Relaxed structures: amorphous Ca0.6Ta0.4O1.6 on 4H-SiC

The learned potential PET-MAD made the insulator by melting and quenching. DFT then relaxed each cell, the stacks only partly.

A periodic stack with two interfaces, and hydrogen caps where the channel is cut (C120Ca21H24O68Si120Ta14), relaxed in r2SCAN:
367
Lattice="9.2284 5.328 0 -9.2284 5.328 0 0 0 45.2138" pbc="T T T"
Si -1.531 2.681 0.015
Si -0.013 5.313 0.047
Si 3.118 5.348 0.009
Si 6.181 5.316 0.037
Si 1.533 7.972 0.017
Si 0.004 10.652 0.066
C -3.071 1.78 0.594
C 0.007 1.793 0.621
C 3.063 1.79 0.563
C -4.615 4.439 0.59
C -1.549 4.44 0.628
C 4.638 4.439 0.619
C 1.558 4.46 0.601
C -3.073 7.117 0.631
C -0.006 7.085 0.633
C 3.084 7.108 0.645
C -1.529 9.763 0.647
C 1.535 9.762 0.625
Si -3.076 1.779 2.509
Si 0.004 1.781 2.517
Si 3.073 1.778 2.483
Si -7.689 4.438 2.511
Si -4.615 4.439 2.49
Si -1.544 4.44 2.514
Si 1.545 4.443 2.509
Si 4.622 4.437 2.511
Si -3.076 7.105 2.502
Si -0.004 7.098 2.516
Si 3.079 7.106 2.519
Si -1.54 9.762 2.526
C -1.538 0.888 3.142
C 1.538 0.888 3.142
C -6.152 3.552 3.142
C -3.076 3.552 3.142
C 0 3.552 3.142
C 3.076 3.552 3.142
C 6.152 3.552 3.142
C -4.614 6.216 3.142
C -1.538 6.216 3.142
C 1.538 6.216 3.142
C 4.614 6.216 3.142
C 0 8.88 3.142
Si -1.538 0.888 5.036
Si 1.538 0.888 5.036
Si -6.152 3.552 5.036
Si -3.076 3.552 5.036
Si 0 3.552 5.036
Si 3.076 3.552 5.036
Si 6.152 3.552 5.036
Si -4.614 6.216 5.036
Si -1.538 6.216 5.036
Si 1.538 6.216 5.036
Si 4.614 6.216 5.036
Si 0 8.88 5.036
C -3.076 1.776 5.666
C 0 1.776 5.666
C 3.076 1.776 5.666
C -7.69 4.44 5.666
C -4.614 4.44 5.666
C -1.538 4.44 5.666
C 1.538 4.44 5.666
C 4.614 4.44 5.666
C 7.69 4.44 5.666
C -3.076 7.104 5.666
C 0 7.104 5.666
C 3.076 7.104 5.666
Si -3.076 1.776 7.554
Si 0 1.776 7.554
Si 3.076 1.776 7.554
Si -7.69 4.44 7.554
Si -4.614 4.44 7.554
Si -1.538 4.44 7.554
Si 1.538 4.44 7.554
Si 4.614 4.44 7.554
Si 7.69 4.44 7.554
Si -3.076 7.104 7.554
Si 0 7.104 7.554
Si 3.076 7.104 7.554
C 0 0 8.178
C -4.614 2.664 8.178
C -1.538 2.664 8.178
C 1.538 2.664 8.178
C 4.614 2.664 8.178
C -6.152 5.328 8.178
C -3.076 5.328 8.178
C 0 5.328 8.178
C 3.076 5.328 8.178
C 6.152 5.328 8.178
C -1.538 7.992 8.178
C 1.538 7.992 8.178
Si 0 0 10.071
Si -4.614 2.664 10.071
Si -1.538 2.664 10.071
Si 1.538 2.664 10.071
Si 4.614 2.664 10.071
Si -6.152 5.328 10.071
Si -3.076 5.328 10.071
Si 0 5.328 10.071
Si 3.076 5.328 10.071
Si 6.152 5.328 10.071
Si -1.538 7.992 10.071
Si 1.538 7.992 10.071
C -3.076 1.776 10.702
C 0 1.776 10.702
C 3.076 1.776 10.702
C -7.69 4.44 10.702
C -4.614 4.44 10.702
C -1.538 4.44 10.702
C 1.538 4.44 10.702
C 4.614 4.44 10.702
C 7.69 4.44 10.702
C -3.076 7.104 10.702
C 0 7.104 10.702
C 3.076 7.104 10.702
H -3.076 1.776 11.772
H 0 1.776 11.772
H 3.076 1.776 11.772
H -7.69 4.44 11.772
H -4.614 4.44 11.772
H -1.538 4.44 11.772
H 1.538 4.44 11.772
H 4.614 4.44 11.772
H 7.69 4.44 11.772
H -3.076 7.104 11.772
H 0 7.104 11.772
H 3.076 7.104 11.772
H -3.076 1.776 15.632
H 0 1.776 15.632
H 3.076 1.776 15.632
H -7.69 4.44 15.632
H -4.614 4.44 15.632
H -1.538 4.44 15.632
H 1.538 4.44 15.632
H 4.614 4.44 15.632
H 7.69 4.44 15.632
H -3.076 7.104 15.632
H 0 7.104 15.632
H 3.076 7.104 15.632
C -3.076 1.776 16.702
C 0 1.776 16.702
C 3.076 1.776 16.702
C -7.69 4.44 16.702
C -4.614 4.44 16.702
C -1.538 4.44 16.702
C 1.538 4.44 16.702
C 4.614 4.44 16.702
C 7.69 4.44 16.702
C -3.076 7.104 16.702
C 0 7.104 16.702
C 3.076 7.104 16.702
Si 0 0 17.333
Si -4.614 2.664 17.333
Si -1.538 2.664 17.333
Si 1.538 2.664 17.333
Si 4.614 2.664 17.333
Si -6.152 5.328 17.333
Si -3.076 5.328 17.333
Si 0 5.328 17.333
Si 3.076 5.328 17.333
Si 6.152 5.328 17.333
Si -1.538 7.992 17.333
Si 1.538 7.992 17.333
C 0 0 19.227
C -4.614 2.664 19.227
C -1.538 2.664 19.227
C 1.538 2.664 19.227
C 4.614 2.664 19.227
C -6.152 5.328 19.227
C -3.076 5.328 19.227
C 0 5.328 19.227
C 3.076 5.328 19.227
C 6.152 5.328 19.227
C -1.538 7.992 19.227
C 1.538 7.992 19.227
Si -3.076 1.776 19.85
Si 0 1.776 19.85
Si 3.076 1.776 19.85
Si -7.69 4.44 19.85
Si -4.614 4.44 19.85
Si -1.538 4.44 19.85
Si 1.538 4.44 19.85
Si 4.614 4.44 19.85
Si 7.69 4.44 19.85
Si -3.076 7.104 19.85
Si 0 7.104 19.85
Si 3.076 7.104 19.85
C -3.076 1.776 21.738
C 0 1.776 21.738
C 3.076 1.776 21.738
C -7.69 4.44 21.738
C -4.614 4.44 21.738
C -1.538 4.44 21.738
C 1.538 4.44 21.738
C 4.614 4.44 21.738
C 7.69 4.44 21.738
C -3.076 7.104 21.738
C 0 7.104 21.738
C 3.076 7.104 21.738
Si -1.538 0.888 22.369
Si 1.538 0.888 22.369
Si -6.152 3.552 22.369
Si -3.076 3.552 22.369
Si 0 3.552 22.369
Si 3.076 3.552 22.369
Si 6.152 3.552 22.369
Si -4.614 6.216 22.369
Si -1.538 6.216 22.369
Si 1.538 6.216 22.369
Si 4.614 6.216 22.369
Si 0 8.88 22.369
C -1.538 0.888 24.262
C 1.538 0.888 24.262
C -6.152 3.552 24.262
C -3.076 3.552 24.262
C 0 3.552 24.262
C 3.076 3.552 24.262
C 6.152 3.552 24.262
C -4.614 6.216 24.262
C -1.538 6.216 24.262
C 1.538 6.216 24.262
C 4.614 6.216 24.262
C 0 8.88 24.262
Si -3.076 1.778 24.896
Si -0.002 1.774 24.915
Si -4.608 4.439 24.911
Si -1.538 4.44 24.9
Si 1.537 4.433 24.87
Si 4.616 4.438 24.871
Si 7.692 4.443 24.878
Si -6.155 7.098 24.872
Si -3.073 7.103 24.889
Si -0.008 7.096 24.901
Si 3.073 7.104 24.9
Si 1.538 9.765 24.919
C 1.544 4.414 26.749
C -4.595 4.437 26.815
C -1.533 4.439 26.786
C 4.613 4.428 26.752
C 7.689 4.45 26.753
C -6.157 7.085 26.75
C -3.074 7.115 26.771
C -0.029 7.079 26.805
C 3.058 7.094 26.793
C 6.146 7.101 26.779
C -0.004 1.771 26.851
C 1.535 9.755 26.855
Si 3.078 5.306 27.342
Si -4.617 7.976 27.347
Si 1.563 2.649 27.384
Si -6.124 5.321 27.397
Si 0.014 5.286 27.378
Si 6.139 5.324 27.351
Si -1.561 8.019 27.392
Si 4.603 7.972 27.432
Si -1.569 2.682 27.457
Si -3.043 5.36 27.464
Si 1.505 7.946 27.468
Si -0.028 10.637 27.452
O 3.043 5.177 28.98
O 6.123 5.252 29.005
O -4.736 7.871 28.975
O -1.579 8.221 29.033
O 1.685 2.682 29.09
O -1.621 2.756 29.075
O 0.22 5.159 29.057
O 9.054 5.265 29.127
O -6.077 5.441 29.08
O -2.945 5.444 29.069
O 1.358 7.867 29.075
O 4.596 7.92 29.054
Ca -3.253 3.754 30.275
Ta 1.628 4.501 30.269
Ta 7.404 4.507 30.295
Ta -5.822 7.007 30.293
Ca -0.141 1.849 30.428
Ca -0.397 6.924 30.434
Ca 4.313 6.221 30.504
Ca 1.843 9.415 30.471
O 3.214 3.513 31.176
O 1.894 6.032 31.255
O 7.224 6.129 31.304
O -7.358 6.28 31.267
O -3.048 8.878 31.301
O -0.345 9.053 31.491
O 0.498 3.746 31.602
O -4.646 6.762 31.711
O 3.768 8.345 31.681
Ta 4.678 3.318 32.667
O 4.595 5.173 32.755
O -0.537 6.782 32.829
Ca 1.17 5.361 33.306
Ca 1.728 1.179 33.492
Ca 6.556 6.079 33.545
Ta 3.623 8.282 33.516
Ta -0.953 8.524 33.453
O 8.694 5.098 33.818
O -2.834 8.414 33.821
O 3.464 2.813 34.03
O -6.208 4.673 34.037
O -3.903 2.615 34.124
O 2.373 7.083 34.163
O -0.393 8.152 35.232
O 1.204 4.658 35.709
O -4.105 5.404 35.704
O -1.107 2.457 35.766
O 6.249 5.673 35.772
O -7.474 6.246 35.755
Ta -5.884 5.148 36.043
Ca -2.509 7.033 35.964
Ca 8.777 5.387 36.09
Ca 3.297 3.268 36.339
Ca 1.472 7.162 36.343
Ca -3.447 2.813 36.351
O 3.233 8.701 36.526
Ta -0.259 3.866 36.619
O 5.466 3.202 36.889
O -1.489 5.184 37.019
Ta 5.758 5.057 37.444
O 3.829 5.085 37.713
O -5.77 6.153 37.758
O 7.547 4.59 38.212
O 6.057 6.864 38.165
O 0.208 7.562 38.238
O 0.147 3.352 38.328
O -8.516 5.436 38.962
Ta -6.794 6.149 39.344
Ca -1.293 1.469 39.384
Ca -0.754 5.515 39.396
Ta -0.411 8.812 39.526
Ca 2.963 4.874 39.857
O 2.519 2.518 40.005
O -1.512 7.504 40.361
O -5.872 5.285 40.662
O 0.925 8.628 40.755
O 1.004 4.916 41.043
O 7.883 4.863 41.006
O -1.465 4.28 41.133
O 3.396 6.916 41.099
O 4.67 4.528 41.235
O -0.114 1.952 41.409
O 6.25 6.946 41.518
Ca -2.956 8.466 42.081
Ca 2.676 8.926 42.126
Ta 0.044 3.804 42.199
Ca -3.324 3.852 42.199
Ta 4.541 6.102 42.262
Ca 0.054 7.073 42.292
Ta -1.363 0.814 42.383
Ca 3.053 1.808 42.358
O -1.467 2.669 43.532
O 4.649 2.688 43.547
O 1.383 2.851 43.499
O -6.216 5.3 43.548
O 6.282 5.371 43.547
O 4.574 7.871 43.524
O -0.141 0.087 43.628
O -0.053 5.165 43.586
O -3.052 5.411 43.563
O 3.315 5.411 43.587
O 1.524 7.9 43.628
O -1.463 8.02 43.586
Si 1.522 2.701 45.176
Si -6.162 5.318 45.168
Si -3.081 5.365 45.16
Si -4.592 7.99 45.168
Si -1.531 7.984 45.2
Si 4.597 7.989 45.196

A periodic stack with two interfaces, and hydrogen caps where the channel is cut (C120Ca21H24O68Si120Ta14), relaxed in r2SCAN:
367
Lattice="9.2284 5.328 0 -9.2284 5.328 0 0 0 48.188" pbc="T T T"
Si -1.534 2.671 0
Si 6.138 5.318 0.006
Si 1.512 7.938 0.041
Si 4.631 7.974 0.011
Si 1.538 2.684 0.079
Si -0.028 5.307 0.107
Si 3.071 5.348 0.06
C -3.106 7.147 0.525
C -1.526 9.756 0.539
C 0.005 1.754 0.587
C -4.609 4.426 0.605
C 4.601 4.445 0.64
C -6.169 7.088 0.62
C 3.08 7.111 0.631
C 6.164 7.09 0.628
C 1.553 9.734 0.593
C -1.569 4.436 0.653
C 1.539 4.453 0.673
C -0.012 7.085 0.689
Si -3.073 1.774 2.516
Si 0.001 1.766 2.5
Si -4.614 4.434 2.5
Si -1.549 4.437 2.526
Si 1.541 4.443 2.545
Si 4.613 4.436 2.522
Si -6.152 7.097 2.51
Si -3.084 7.117 2.479
Si -0.005 7.104 2.545
Si 3.078 7.109 2.526
Si -1.533 9.764 2.482
Si 1.542 9.763 2.492
C -1.538 0.888 3.142
C 1.538 0.888 3.142
C -6.152 3.552 3.142
C -3.076 3.552 3.142
C 0 3.552 3.142
C 3.076 3.552 3.142
C 6.152 3.552 3.142
C -4.614 6.216 3.142
C -1.538 6.216 3.142
C 1.538 6.216 3.142
C 4.614 6.216 3.142
C 0 8.88 3.142
Si -1.538 0.888 5.036
Si 1.538 0.888 5.036
Si -6.152 3.552 5.036
Si -3.076 3.552 5.036
Si 0 3.552 5.036
Si 3.076 3.552 5.036
Si 6.152 3.552 5.036
Si -4.614 6.216 5.036
Si -1.538 6.216 5.036
Si 1.538 6.216 5.036
Si 4.614 6.216 5.036
Si 0 8.88 5.036
C -3.076 1.776 5.666
C 0 1.776 5.666
C 3.076 1.776 5.666
C -7.69 4.44 5.666
C -4.614 4.44 5.666
C -1.538 4.44 5.666
C 1.538 4.44 5.666
C 4.614 4.44 5.666
C 7.69 4.44 5.666
C -3.076 7.104 5.666
C 0 7.104 5.666
C 3.076 7.104 5.666
Si -3.076 1.776 7.554
Si 0 1.776 7.554
Si 3.076 1.776 7.554
Si -7.69 4.44 7.554
Si -4.614 4.44 7.554
Si -1.538 4.44 7.554
Si 1.538 4.44 7.554
Si 4.614 4.44 7.554
Si 7.69 4.44 7.554
Si -3.076 7.104 7.554
Si 0 7.104 7.554
Si 3.076 7.104 7.554
C 0 0 8.178
C -4.614 2.664 8.178
C -1.538 2.664 8.178
C 1.538 2.664 8.178
C 4.614 2.664 8.178
C -6.152 5.328 8.178
C -3.076 5.328 8.178
C 0 5.328 8.178
C 3.076 5.328 8.178
C 6.152 5.328 8.178
C -1.538 7.992 8.178
C 1.538 7.992 8.178
Si 0 0 10.071
Si -4.614 2.664 10.071
Si -1.538 2.664 10.071
Si 1.538 2.664 10.071
Si 4.614 2.664 10.071
Si -6.152 5.328 10.071
Si -3.076 5.328 10.071
Si 0 5.328 10.071
Si 3.076 5.328 10.071
Si 6.152 5.328 10.071
Si -1.538 7.992 10.071
Si 1.538 7.992 10.071
C -3.076 1.776 10.702
C 0 1.776 10.702
C 3.076 1.776 10.702
C -7.69 4.44 10.702
C -4.614 4.44 10.702
C -1.538 4.44 10.702
C 1.538 4.44 10.702
C 4.614 4.44 10.702
C 7.69 4.44 10.702
C -3.076 7.104 10.702
C 0 7.104 10.702
C 3.076 7.104 10.702
H -3.076 1.776 11.772
H 0 1.776 11.772
H 3.076 1.776 11.772
H -7.69 4.44 11.772
H -4.614 4.44 11.772
H -1.538 4.44 11.772
H 1.538 4.44 11.772
H 4.614 4.44 11.772
H 7.69 4.44 11.772
H -3.076 7.104 11.772
H 0 7.104 11.772
H 3.076 7.104 11.772
H -3.076 1.776 15.632
H 0 1.776 15.632
H 3.076 1.776 15.632
H -7.69 4.44 15.632
H -4.614 4.44 15.632
H -1.538 4.44 15.632
H 1.538 4.44 15.632
H 4.614 4.44 15.632
H 7.69 4.44 15.632
H -3.076 7.104 15.632
H 0 7.104 15.632
H 3.076 7.104 15.632
C -3.076 1.776 16.702
C 0 1.776 16.702
C 3.076 1.776 16.702
C -7.69 4.44 16.702
C -4.614 4.44 16.702
C -1.538 4.44 16.702
C 1.538 4.44 16.702
C 4.614 4.44 16.702
C 7.69 4.44 16.702
C -3.076 7.104 16.702
C 0 7.104 16.702
C 3.076 7.104 16.702
Si 0 0 17.333
Si -4.614 2.664 17.333
Si -1.538 2.664 17.333
Si 1.538 2.664 17.333
Si 4.614 2.664 17.333
Si -6.152 5.328 17.333
Si -3.076 5.328 17.333
Si 0 5.328 17.333
Si 3.076 5.328 17.333
Si 6.152 5.328 17.333
Si -1.538 7.992 17.333
Si 1.538 7.992 17.333
C 0 0 19.227
C -4.614 2.664 19.227
C -1.538 2.664 19.227
C 1.538 2.664 19.227
C 4.614 2.664 19.227
C -6.152 5.328 19.227
C -3.076 5.328 19.227
C 0 5.328 19.227
C 3.076 5.328 19.227
C 6.152 5.328 19.227
C -1.538 7.992 19.227
C 1.538 7.992 19.227
Si -3.076 1.776 19.85
Si 0 1.776 19.85
Si 3.076 1.776 19.85
Si -7.69 4.44 19.85
Si -4.614 4.44 19.85
Si -1.538 4.44 19.85
Si 1.538 4.44 19.85
Si 4.614 4.44 19.85
Si 7.69 4.44 19.85
Si -3.076 7.104 19.85
Si 0 7.104 19.85
Si 3.076 7.104 19.85
C -3.076 1.776 21.738
C 0 1.776 21.738
C 3.076 1.776 21.738
C -7.69 4.44 21.738
C -4.614 4.44 21.738
C -1.538 4.44 21.738
C 1.538 4.44 21.738
C 4.614 4.44 21.738
C 7.69 4.44 21.738
C -3.076 7.104 21.738
C 0 7.104 21.738
C 3.076 7.104 21.738
Si -1.538 0.888 22.369
Si 1.538 0.888 22.369
Si -6.152 3.552 22.369
Si -3.076 3.552 22.369
Si 0 3.552 22.369
Si 3.076 3.552 22.369
Si 6.152 3.552 22.369
Si -4.614 6.216 22.369
Si -1.538 6.216 22.369
Si 1.538 6.216 22.369
Si 4.614 6.216 22.369
Si 0 8.88 22.369
C -1.538 0.888 24.262
C 1.538 0.888 24.262
C -6.152 3.552 24.262
C -3.076 3.552 24.262
C 0 3.552 24.262
C 3.076 3.552 24.262
C 6.152 3.552 24.262
C -4.614 6.216 24.262
C -1.538 6.216 24.262
C 1.538 6.216 24.262
C 4.614 6.216 24.262
C 0 8.88 24.262
Si -3.079 1.779 24.902
Si -0.006 1.776 24.877
Si -4.605 4.436 24.915
Si -1.533 4.443 24.9
Si 1.54 4.439 24.892
Si 4.614 4.437 24.898
Si 7.688 4.442 24.879
Si -6.149 7.105 24.889
Si -3.069 7.105 24.897
Si 0.003 7.103 24.896
Si 3.072 7.1 24.924
Si 1.537 9.767 24.883
C -3.08 1.784 26.798
C -0.015 1.78 26.75
C -7.692 4.448 26.775
C -4.587 4.431 26.833
C 1.545 4.433 26.761
C 4.625 4.43 26.774
C -1.514 4.455 26.786
C 7.694 4.457 26.756
C -6.144 7.102 26.768
C -3.045 7.114 26.783
C 0.012 7.114 26.793
C 3.061 7.093 26.863
Si -0.009 0.024 27.337
Si -1.533 2.683 27.407
Si 1.527 2.657 27.357
Si -6.145 5.329 27.391
Si 0.039 5.33 27.417
Si 6.149 5.327 27.393
Si -3.027 5.353 27.439
Si -4.593 7.981 27.403
Si -1.515 8.027 27.396
Si 1.517 8.019 27.416
Si 3.082 5.258 27.469
Si 4.614 7.965 27.463
O 1.441 2.601 28.968
O -1.521 2.715 29.039
O -6.162 5.288 29.016
O 6.173 5.328 29.024
O -4.551 7.909 29.027
O -1.42 8.149 29.045
O -0.012 10.631 29.024
O 3.08 5.138 29.076
O -2.945 5.41 29.089
O 0.087 5.369 29.06
O 4.595 7.896 29.149
O 1.417 8.151 29.132
Ca 2.973 1.827 30.165
Ca -4.542 4.49 30.184
Ca -2.834 1.664 30.317
Ca 0.085 3.548 30.31
Ca 6.093 3.626 30.299
Ca -1.328 6.374 30.277
Ca 2.842 6.774 30.32
Ta 0.487 9.433 30.353
O -7.604 5.21 31.341
O -0.988 9.311 31.499
O 1.802 3.138 31.928
O 1.278 7.761 31.889
O 4.663 2.708 31.965
O -3.757 3.322 32.034
O -1.368 4.931 32.016
O -1.135 2.217 32.072
O 3.881 5.6 32.198
Ta 3.391 3.85 32.616
Ca 0.75 1.25 32.844
Ta -2.157 3.549 32.879
Ta 1.112 8.234 33.686
O 0.751 10.01 34.209
O -2.599 1.637 34.383
O 3.408 4.028 34.454
Ca 4.284 6.133 34.58
O -0.305 7.485 34.577
O -2.235 4.276 34.771
O 2.587 7.787 34.751
O 1.555 1.852 34.876
Ca -1.528 9.523 35.036
Ta -2.633 2.77 35.841
O 5.647 4.858 35.952
Ta -7.874 5.794 36.104
Ca 2.474 3.529 36.415
O -4.389 2.541 36.535
O -6.432 4.584 36.567
O 8.884 5.244 36.601
O 2.685 5.993 36.676
Ca -0.483 6.637 36.836
Ta 2.843 7.824 36.938
O -1.317 2.443 36.994
O -2.053 8.16 36.959
O 1.693 1.637 37.517
Ta 5.812 3.925 37.525
O 1.074 8.055 37.709
O 4.264 2.903 37.826
O -0.878 5.117 38.369
Ca -5.608 5.967 38.486
Ca -0.677 0.982 38.611
O 6.327 5.207 38.79
O 3.306 8.029 38.814
O -3.681 5.046 39.433
O -7.801 5.165 39.43
Ta 1.465 8.697 39.639
Ta -1.93 4.501 39.737
Ca 5.235 7.03 39.668
O -1.917 2.626 39.783
O -0.175 8.212 40.241
O -1.203 5.008 41.396
O 2.387 8.647 41.389
O 4.262 6.55 41.562
O 1.494 5.953 41.869
Ca -0.545 7.092 42.136
Ta 2.811 7.134 42.453
Ca 0.628 4.191 42.71
O 0.827 7.824 43.888
O 1.823 2.723 43.998
O -1.397 6.293 44.207
O 3.538 7.475 44.197
O 4.196 4.629 44.346
O 6.257 6.936 44.318
O 1.35 5.2 44.618
Ca -2.936 3.717 45.27
Ta 2.668 3.846 45.294
Ta 4.863 6.258 45.256
Ta 0.112 6.683 45.331
Ca 2.06 9.299 45.255
Ca 0.034 1.721 45.402
Ca -3.174 7.307 45.438
O 4.252 2.862 46.464
O -9.033 5.224 46.461
O -6.071 5.295 46.5
O 5.968 5.346 46.548
O -3.129 5.418 46.541
O -1.293 7.803 46.478
O 4.702 7.832 46.528
O -1.504 2.722 46.559
O 1.562 2.882 46.615
O 3.111 5.375 46.587
O 1.382 7.715 46.581
O -0.078 5.327 46.67
Si 4.513 2.707 48.128
Si -6.134 5.312 48.103
Si -1.49 7.965 48.144
Si 0.046 10.612 48.089
Si -3.097 5.342 48.166
